Relaxed structures: P-3m1 MgBe2N2(0001) on F-43m InSb(111)B

9 cells of MgBe2N2(0001) on 4 of InSb(111)B, with [2-1-10] along [10-1]; the film is strained by +4.8% and +4.8% in the plane and −1.3% along its normal. The learned potential PET-MAD placed the film on the substrate, for up to three pairs of terminations. DFT then relaxed up to 6 Å on each side of the interface, with the rest of the substrate held and the rest of the film rigid, and the same atoms of each slab alone.

The interface (72 Be, 24 In, 36 Mg, 72 N and 24 Sb atoms), relaxed in r2SCAN+rVV10:
228
Lattice="9.2313 0 0 4.6157 7.9946 0 0 0 53.76" pbc="T T F"
In 11.543 4.199 6.619
Sb 8.914 5.137 6.649
In 9.426 7.881 6.619
In 13.656 7.874 6.615
Sb 2.312 1.319 6.692
Sb 6.93 1.707 6.654
Sb 4.948 5.13 6.651
In 6.924 1.344 9.503
In 4.626 5.324 9.5
In 9.221 5.323 9.499
In 2.308 1.333 9.556
Sb 4.616 2.665 10.486
Sb 9.231 2.665 10.486
Sb 6.923 6.662 10.486
Sb 11.539 6.662 10.486
In 4.616 2.665 13.312
In 9.231 2.665 13.312
In 6.923 6.662 13.312
In 11.539 6.662 13.312
Sb 0 0 14.255
Sb 4.616 0 14.255
Sb 2.308 3.997 14.255
Sb 6.923 3.997 14.255
In 0 0 17.081
In 4.616 0 17.081
In 2.308 3.997 17.081
In 6.923 3.997 17.081
Sb 2.308 1.332 18.023
Sb 6.923 1.332 18.023
Sb 4.616 5.33 18.023
Sb 9.231 5.33 18.023
In 2.308 1.332 20.85
In 6.923 1.332 20.85
In 4.616 5.33 20.85
In 9.231 5.33 20.85
Sb 11.546 6.666 21.585
Sb 9.231 2.653 21.761
Sb 6.912 6.669 21.76
Sb 4.635 2.677 21.99
In 11.659 6.737 24.323
In 9.264 2.485 24.564
In 6.775 6.789 24.562
In 4.8 2.78 24.966
Sb 11.499 4.088 25.422
Sb 9.282 7.928 25.414
Sb 7.251 4.194 25.689
Sb 13.72 7.929 25.8
In 9.598 5.555 26.962
Be 7.619 4.413 28.445
Be 12.959 7.496 28.621
Be 3.645 2.119 28.746
Be 6.695 2.08 28.747
Be 9.85 2.087 28.727
Be 5.137 4.78 28.747
Be 11.524 4.781 28.724
Be 6.72 7.509 28.726
Be 9.89 7.611 28.724
N 0.622 0.373 29.13
N 3.656 0.351 29.095
N 6.755 0.395 29.086
N 2.119 3.012 29.096
N 5.172 3 29.085
N 8.198 2.969 29.064
N 6.658 5.637 29.063
N 3.707 5.673 29.087
N 10.018 5.798 29.06
Mg 9.767 3.951 30.391
Mg 8.293 6.504 30.391
Mg 2.118 1.237 30.542
Mg 8.27 1.234 30.499
Mg 5.191 6.567 30.499
Mg 11.414 6.604 30.482
Mg 5.176 1.244 30.554
Mg 3.653 3.882 30.554
Mg 6.7 3.883 30.597
N 3.653 2.124 31.898
N 6.726 2.123 31.9
N 9.801 2.129 31.891
N 5.189 4.786 31.9
N 8.275 4.792 31.866
N 11.348 4.795 31.884
N 6.732 7.446 31.891
N 9.814 7.451 31.884
N 12.889 7.456 31.89
Be 0.572 0.345 32.375
Be 3.652 0.317 32.368
Be 6.731 0.345 32.378
Be 2.088 3.027 32.369
Be 5.183 3.007 32.397
Be 8.297 3.009 32.371
Be 3.652 5.678 32.378
Be 6.742 5.702 32.37
Be 9.819 5.684 32.357
Be 3.654 2.124 33.62
Be 6.731 2.124 33.62
Be 9.808 2.124 33.62
Be 5.193 4.789 33.62
Be 8.27 4.789 33.62
Be 11.347 4.789 33.62
Be 6.731 7.454 33.62
Be 9.808 7.454 33.62
Be 12.886 7.454 33.62
N 0.577 0.348 34.107
N 3.654 0.348 34.107
N 6.731 0.348 34.107
N 2.116 3.013 34.107
N 5.193 3.013 34.107
N 8.27 3.013 34.107
N 3.654 5.678 34.107
N 6.731 5.678 34.107
N 9.808 5.678 34.107
Mg 2.116 1.236 35.488
Mg 5.193 1.236 35.488
Mg 8.27 1.236 35.488
Mg 3.654 3.901 35.488
Mg 6.731 3.901 35.488
Mg 9.808 3.901 35.488
Mg 5.193 6.566 35.488
Mg 8.27 6.566 35.488
Mg 11.347 6.566 35.488
N 3.655 2.124 36.87
N 6.732 2.124 36.87
N 9.809 2.124 36.87
N 5.193 4.789 36.87
N 8.27 4.789 36.87
N 11.347 4.789 36.87
N 6.732 7.454 36.87
N 9.809 7.454 36.87
N 12.886 7.454 36.87
Be 0.578 0.348 37.357
Be 3.655 0.348 37.357
Be 6.732 0.348 37.357
Be 2.116 3.013 37.357
Be 5.193 3.013 37.357
Be 8.27 3.013 37.357
Be 3.655 5.677 37.357
Be 6.732 5.677 37.357
Be 9.809 5.677 37.357
Be 3.654 2.124 38.608
Be 6.731 2.124 38.608
Be 9.808 2.124 38.608
Be 5.193 4.789 38.608
Be 8.27 4.789 38.608
Be 11.347 4.789 38.608
Be 6.731 7.454 38.608
Be 9.808 7.454 38.608
Be 12.886 7.454 38.608
N 0.577 0.348 39.095
N 3.654 0.348 39.095
N 6.731 0.348 39.095
N 2.116 3.013 39.095
N 5.193 3.013 39.095
N 8.27 3.013 39.095
N 3.654 5.678 39.095
N 6.731 5.678 39.095
N 9.808 5.678 39.095
Mg 2.116 1.236 40.476
Mg 5.193 1.236 40.476
Mg 8.27 1.236 40.476
Mg 3.654 3.901 40.476
Mg 6.731 3.901 40.476
Mg 9.808 3.901 40.476
Mg 5.193 6.566 40.476
Mg 8.27 6.566 40.476
Mg 11.347 6.566 40.476
N 3.655 2.124 41.858
N 6.732 2.124 41.858
N 9.809 2.124 41.858
N 5.193 4.789 41.858
N 8.27 4.789 41.858
N 11.347 4.789 41.858
N 6.732 7.454 41.858
N 9.809 7.454 41.858
N 12.886 7.454 41.858
Be 0.578 0.348 42.345
Be 3.655 0.348 42.345
Be 6.732 0.348 42.345
Be 2.116 3.013 42.345
Be 5.193 3.013 42.345
Be 8.27 3.013 42.345
Be 3.655 5.677 42.345
Be 6.732 5.677 42.345
Be 9.809 5.677 42.345
Be 3.651 2.124 43.59
Be 6.728 2.124 43.59
Be 9.805 2.124 43.59
Be 5.189 4.788 43.59
Be 8.267 4.788 43.59
Be 11.344 4.788 43.59
Be 6.728 7.453 43.59
Be 9.805 7.453 43.59
Be 12.882 7.453 43.59
N 0.575 0.348 44.07
N 3.652 0.348 44.07
N 6.729 0.348 44.07
N 2.113 3.013 44.07
N 5.19 3.013 44.07
N 8.267 3.013 44.07
N 3.652 5.678 44.07
N 6.729 5.678 44.07
N 9.806 5.678 44.07
Mg 2.115 1.236 45.459
Mg 5.192 1.236 45.459
Mg 8.269 1.236 45.459
Mg 3.653 3.9 45.459
Mg 6.731 3.9 45.459
Mg 9.808 3.9 45.459
Mg 5.192 6.565 45.459
Mg 8.269 6.565 45.459
Mg 11.346 6.565 45.459
N 3.65 2.124 46.901
N 6.728 2.124 46.901
N 9.805 2.124 46.901
N 5.189 4.789 46.901
N 8.266 4.789 46.901
N 11.343 4.789 46.901
N 6.728 7.454 46.901
N 9.805 7.454 46.901
N 12.882 7.454 46.901
Be 0.574 0.347 47.233
Be 3.651 0.347 47.233
Be 6.729 0.347 47.233
Be 2.113 3.012 47.233
Be 5.19 3.012 47.233
Be 8.267 3.012 47.233
Be 3.651 5.677 47.233
Be 6.729 5.677 47.233
Be 9.806 5.677 47.233

The strained slab of P-3m1 MgBe2N2(0001) alone (72 Be, 36 Mg and 72 N atoms), relaxed in r2SCAN+rVV10:
180
Lattice="9.2313 0 0 4.6157 7.9946 0 0 0 32" pbc="T T F"
Be 3.657 2.128 6.748
Be 6.735 2.128 6.748
Be 9.812 2.128 6.748
Be 5.196 4.793 6.748
Be 8.273 4.793 6.748
Be 11.35 4.793 6.748
Be 6.735 7.457 6.748
Be 9.812 7.457 6.748
Be 12.889 7.457 6.748
N 0.581 0.351 7.08
N 3.658 0.351 7.08
N 6.735 0.351 7.08
N 2.119 3.016 7.08
N 5.196 3.016 7.08
N 8.273 3.016 7.08
N 3.658 5.681 7.08
N 6.735 5.681 7.08
N 9.812 5.681 7.08
Mg 2.12 1.24 8.519
Mg 5.197 1.24 8.519
Mg 8.274 1.24 8.519
Mg 3.658 3.904 8.519
Mg 6.735 3.904 8.519
Mg 9.812 3.904 8.519
Mg 5.197 6.569 8.519
Mg 8.274 6.569 8.519
Mg 11.351 6.569 8.519
N 3.658 2.128 9.904
N 6.735 2.128 9.904
N 9.812 2.128 9.904
N 5.196 4.793 9.904
N 8.273 4.793 9.904
N 11.351 4.793 9.904
N 6.735 7.457 9.904
N 9.812 7.457 9.904
N 12.889 7.457 9.904
Be 0.581 0.351 10.391
Be 3.658 0.351 10.391
Be 6.735 0.351 10.391
Be 2.119 3.016 10.391
Be 5.196 3.016 10.391
Be 8.274 3.016 10.391
Be 3.658 5.681 10.391
Be 6.735 5.681 10.391
Be 9.812 5.681 10.391
Be 3.658 2.128 11.636
Be 6.735 2.128 11.636
Be 9.812 2.128 11.636
Be 5.196 4.793 11.636
Be 8.273 4.793 11.636
Be 11.351 4.793 11.636
Be 6.735 7.457 11.636
Be 9.812 7.457 11.636
Be 12.889 7.457 11.636
N 0.581 0.351 12.123
N 3.658 0.351 12.123
N 6.735 0.351 12.123
N 2.119 3.016 12.123
N 5.196 3.016 12.123
N 8.274 3.016 12.123
N 3.658 5.681 12.123
N 6.735 5.681 12.123
N 9.812 5.681 12.123
Mg 2.119 1.239 13.505
Mg 5.196 1.239 13.505
Mg 8.274 1.239 13.505
Mg 3.658 3.904 13.505
Mg 6.735 3.904 13.505
Mg 9.812 3.904 13.505
Mg 5.196 6.569 13.505
Mg 8.274 6.569 13.505
Mg 11.351 6.569 13.505
N 3.658 2.128 14.886
N 6.735 2.128 14.886
N 9.812 2.128 14.886
N 5.197 4.793 14.886
N 8.274 4.793 14.886
N 11.351 4.793 14.886
N 6.735 7.457 14.886
N 9.812 7.457 14.886
N 12.889 7.457 14.886
Be 0.581 0.351 15.373
Be 3.658 0.351 15.373
Be 6.735 0.351 15.373
Be 2.12 3.016 15.373
Be 5.197 3.016 15.373
Be 8.274 3.016 15.373
Be 3.658 5.681 15.373
Be 6.735 5.681 15.373
Be 9.812 5.681 15.373
Be 3.658 2.128 16.624
Be 6.735 2.128 16.624
Be 9.812 2.128 16.624
Be 5.196 4.793 16.624
Be 8.273 4.793 16.624
Be 11.351 4.793 16.624
Be 6.735 7.457 16.624
Be 9.812 7.457 16.624
Be 12.889 7.457 16.624
N 0.581 0.351 17.111
N 3.658 0.351 17.111
N 6.735 0.351 17.111
N 2.119 3.016 17.111
N 5.196 3.016 17.111
N 8.274 3.016 17.111
N 3.658 5.681 17.111
N 6.735 5.681 17.111
N 9.812 5.681 17.111
Mg 2.119 1.239 18.493
Mg 5.196 1.239 18.493
Mg 8.274 1.239 18.493
Mg 3.658 3.904 18.493
Mg 6.735 3.904 18.493
Mg 9.812 3.904 18.493
Mg 5.196 6.569 18.493
Mg 8.274 6.569 18.493
Mg 11.351 6.569 18.493
N 3.658 2.128 19.874
N 6.735 2.128 19.874
N 9.812 2.128 19.874
N 5.197 4.793 19.874
N 8.274 4.793 19.874
N 11.351 4.793 19.874
N 6.735 7.457 19.874
N 9.812 7.457 19.874
N 12.889 7.457 19.874
Be 0.581 0.351 20.361
Be 3.658 0.351 20.361
Be 6.735 0.351 20.361
Be 2.12 3.016 20.361
Be 5.197 3.016 20.361
Be 8.274 3.016 20.361
Be 3.658 5.681 20.361
Be 6.735 5.681 20.361
Be 9.812 5.681 20.361
Be 3.655 2.127 21.606
Be 6.732 2.127 21.606
Be 9.809 2.127 21.606
Be 5.193 4.792 21.606
Be 8.27 4.792 21.606
Be 11.347 4.792 21.606
Be 6.732 7.457 21.606
Be 9.809 7.457 21.606
Be 12.886 7.457 21.606
N 0.578 0.352 22.086
N 3.655 0.352 22.086
N 6.732 0.352 22.086
N 2.117 3.017 22.086
N 5.194 3.017 22.086
N 8.271 3.017 22.086
N 3.655 5.681 22.086
N 6.732 5.681 22.086
N 9.809 5.681 22.086
Mg 2.119 1.239 23.475
Mg 5.196 1.239 23.475
Mg 8.273 1.239 23.475
Mg 3.657 3.904 23.475
Mg 6.734 3.904 23.475
Mg 9.811 3.904 23.475
Mg 5.196 6.569 23.475
Mg 8.273 6.569 23.475
Mg 11.35 6.569 23.475
N 3.654 2.128 24.917
N 6.731 2.128 24.917
N 9.808 2.128 24.917
N 5.193 4.793 24.917
N 8.27 4.793 24.917
N 11.347 4.793 24.917
N 6.731 7.457 24.917
N 9.808 7.457 24.917
N 12.885 7.457 24.917
Be 0.578 0.351 25.249
Be 3.655 0.351 25.249
Be 6.732 0.351 25.249
Be 2.117 3.016 25.249
Be 5.194 3.016 25.249
Be 8.271 3.016 25.249
Be 3.655 5.681 25.249
Be 6.732 5.681 25.249
Be 9.809 5.681 25.249

The interface (72 Be, 24 In, 36 Mg, 72 N and 24 Sb atoms), relaxed in r2SCAN+rVV10:
228
Lattice="9.2313 0 0 4.6157 7.9946 0 0 0 57.6" pbc="T T F"
Sb 9.258 1.176 6.915
In 1.951 1.489 8.993
In 7.332 1.479 8.999
In 4.614 5.102 9.947
Sb 4.632 2.337 10.062
In 9.226 5.605 10.067
Sb 6.776 6.866 10.327
Sb 11.684 6.864 10.325
Sb 9.252 2.9 10.494
In 4.616 2.665 13.198
In 9.231 2.665 13.198
In 6.923 6.662 13.198
In 11.539 6.662 13.198
Sb 0 0 14.14
Sb 4.616 0 14.14
Sb 2.308 3.997 14.14
Sb 6.923 3.997 14.14
In 0 0 16.967
In 4.616 0 16.967
In 2.308 3.997 16.967
In 6.923 3.997 16.967
Sb 2.308 1.332 17.909
Sb 6.923 1.332 17.909
Sb 4.616 5.33 17.909
Sb 9.231 5.33 17.909
In 2.308 1.332 20.735
In 6.923 1.332 20.735
In 4.616 5.33 20.735
In 9.231 5.33 20.735
Sb 4.616 2.665 21.677
Sb 9.231 2.665 21.677
Sb 6.923 6.662 21.677
Sb 11.539 6.662 21.677
In 4.657 2.702 24.491
In 9.172 2.703 24.492
In 6.917 6.611 24.492
In 11.533 6.672 24.509
Sb 0.037 0.034 25.379
Sb 4.567 0.032 25.377
Sb 2.298 3.96 25.378
Sb 6.913 4.005 25.509
In 11.521 4.621 28.105
In 9.742 7.709 28.107
In 13.286 7.698 28.101
In 6.904 4.014 28.347
Sb 6.908 1.379 29.466
Sb 4.622 5.333 29.463
Sb 9.187 5.332 29.461
Be 6.898 0.474 32.178
Be 3.821 5.803 32.181
Be 9.971 5.801 32.178
Be 0.755 0.481 32.263
Be 3.806 0.479 32.261
Be 2.279 3.123 32.262
Be 5.342 3.129 32.259
Be 8.451 3.128 32.26
Be 6.896 5.822 32.259
N 11.514 6.691 32.546
N 2.281 1.362 32.564
N 5.34 1.369 32.598
N 8.454 1.369 32.602
N 3.816 4.007 32.599
N 6.897 4.027 32.553
N 9.976 4.007 32.602
N 5.373 6.704 32.601
N 8.42 6.703 32.6
Mg 6.897 2.234 34.012
Mg 3.823 2.252 34.033
Mg 9.969 2.252 34.034
Mg 5.344 4.923 34.012
Mg 8.448 4.922 34.012
Mg 11.512 4.92 33.996
Mg 6.896 7.574 34.033
Mg 9.979 7.576 33.995
Mg 13.046 7.577 33.996
N 0.743 0.474 35.401
N 3.818 0.474 35.401
N 6.896 0.47 35.396
N 2.28 3.136 35.401
N 5.358 3.139 35.398
N 8.433 3.139 35.399
N 3.817 5.804 35.396
N 6.896 5.801 35.399
N 9.975 5.804 35.396
Be 2.28 1.361 35.888
Be 5.358 1.358 35.883
Be 8.434 1.358 35.883
Be 3.816 4.029 35.883
Be 6.896 4.026 35.88
Be 9.976 4.029 35.883
Be 5.354 6.692 35.883
Be 8.438 6.692 35.883
Be 11.512 6.691 35.88
Be 0.742 0.473 37.129
Be 3.819 0.473 37.129
Be 6.896 0.473 37.129
Be 2.28 3.138 37.129
Be 5.357 3.138 37.129
Be 8.434 3.138 37.129
Be 3.819 5.803 37.129
Be 6.896 5.803 37.129
Be 9.973 5.803 37.129
N 2.28 1.361 37.616
N 5.357 1.361 37.616
N 8.434 1.361 37.616
N 3.819 4.026 37.616
N 6.896 4.026 37.616
N 9.973 4.026 37.616
N 5.357 6.691 37.616
N 8.434 6.691 37.616
N 11.511 6.691 37.616
Mg 3.819 2.249 38.998
Mg 6.896 2.249 38.998
Mg 9.973 2.249 38.998
Mg 5.357 4.914 38.998
Mg 8.434 4.914 38.998
Mg 11.511 4.914 38.998
Mg 6.896 7.579 38.998
Mg 9.973 7.579 38.998
Mg 13.05 7.579 38.998
N 0.742 0.473 40.379
N 3.819 0.473 40.379
N 6.896 0.473 40.379
N 2.28 3.138 40.379
N 5.358 3.138 40.379
N 8.435 3.138 40.379
N 3.819 5.803 40.379
N 6.896 5.803 40.379
N 9.973 5.803 40.379
Be 2.281 1.361 40.866
Be 5.358 1.361 40.866
Be 8.435 1.361 40.866
Be 3.819 4.026 40.866
Be 6.896 4.026 40.866
Be 9.973 4.026 40.866
Be 5.358 6.691 40.866
Be 8.435 6.691 40.866
Be 11.512 6.691 40.866
Be 0.742 0.473 42.117
Be 3.819 0.473 42.117
Be 6.896 0.473 42.117
Be 2.28 3.138 42.117
Be 5.357 3.138 42.117
Be 8.434 3.138 42.117
Be 3.819 5.803 42.117
Be 6.896 5.803 42.117
Be 9.973 5.803 42.117
N 2.28 1.361 42.604
N 5.357 1.361 42.604
N 8.434 1.361 42.604
N 3.819 4.026 42.604
N 6.896 4.026 42.604
N 9.973 4.026 42.604
N 5.357 6.691 42.604
N 8.434 6.691 42.604
N 11.511 6.691 42.604
Mg 3.819 2.249 43.986
Mg 6.896 2.249 43.986
Mg 9.973 2.249 43.986
Mg 5.357 4.914 43.986
Mg 8.434 4.914 43.986
Mg 11.511 4.914 43.986
Mg 6.896 7.579 43.986
Mg 9.973 7.579 43.986
Mg 13.05 7.579 43.986
N 0.742 0.473 45.367
N 3.819 0.473 45.367
N 6.896 0.473 45.367
N 2.28 3.138 45.367
N 5.358 3.138 45.367
N 8.435 3.138 45.367
N 3.819 5.803 45.367
N 6.896 5.803 45.367
N 9.973 5.803 45.367
Be 2.281 1.361 45.854
Be 5.358 1.361 45.854
Be 8.435 1.361 45.854
Be 3.819 4.026 45.854
Be 6.896 4.026 45.854
Be 9.973 4.026 45.854
Be 5.358 6.691 45.854
Be 8.435 6.691 45.854
Be 11.512 6.691 45.854
Be 0.738 0.472 47.099
Be 3.816 0.472 47.099
Be 6.893 0.472 47.099
Be 2.277 3.137 47.099
Be 5.354 3.137 47.099
Be 8.431 3.137 47.099
Be 3.816 5.802 47.099
Be 6.893 5.802 47.099
Be 9.97 5.802 47.099
N 2.278 1.362 47.579
N 5.355 1.362 47.579
N 8.432 1.362 47.579
N 3.816 4.027 47.579
N 6.893 4.027 47.579
N 9.97 4.027 47.579
N 5.355 6.692 47.579
N 8.432 6.692 47.579
N 11.509 6.692 47.579
Mg 3.818 2.249 48.969
Mg 6.895 2.249 48.969
Mg 9.972 2.249 48.969
Mg 5.356 4.914 48.969
Mg 8.434 4.914 48.969
Mg 11.511 4.914 48.969
Mg 6.895 7.579 48.969
Mg 9.972 7.579 48.969
Mg 13.049 7.579 48.969
N 0.738 0.473 50.41
N 3.815 0.473 50.41
N 6.892 0.473 50.41
N 2.276 3.138 50.41
N 5.353 3.138 50.41
N 8.431 3.138 50.41
N 3.815 5.803 50.41
N 6.892 5.803 50.41
N 9.969 5.803 50.41
Be 2.277 1.361 50.743
Be 5.354 1.361 50.743
Be 8.432 1.361 50.743
Be 3.816 4.026 50.743
Be 6.893 4.026 50.743
Be 9.97 4.026 50.743
Be 5.354 6.691 50.743
Be 8.432 6.691 50.743
Be 11.509 6.691 50.743
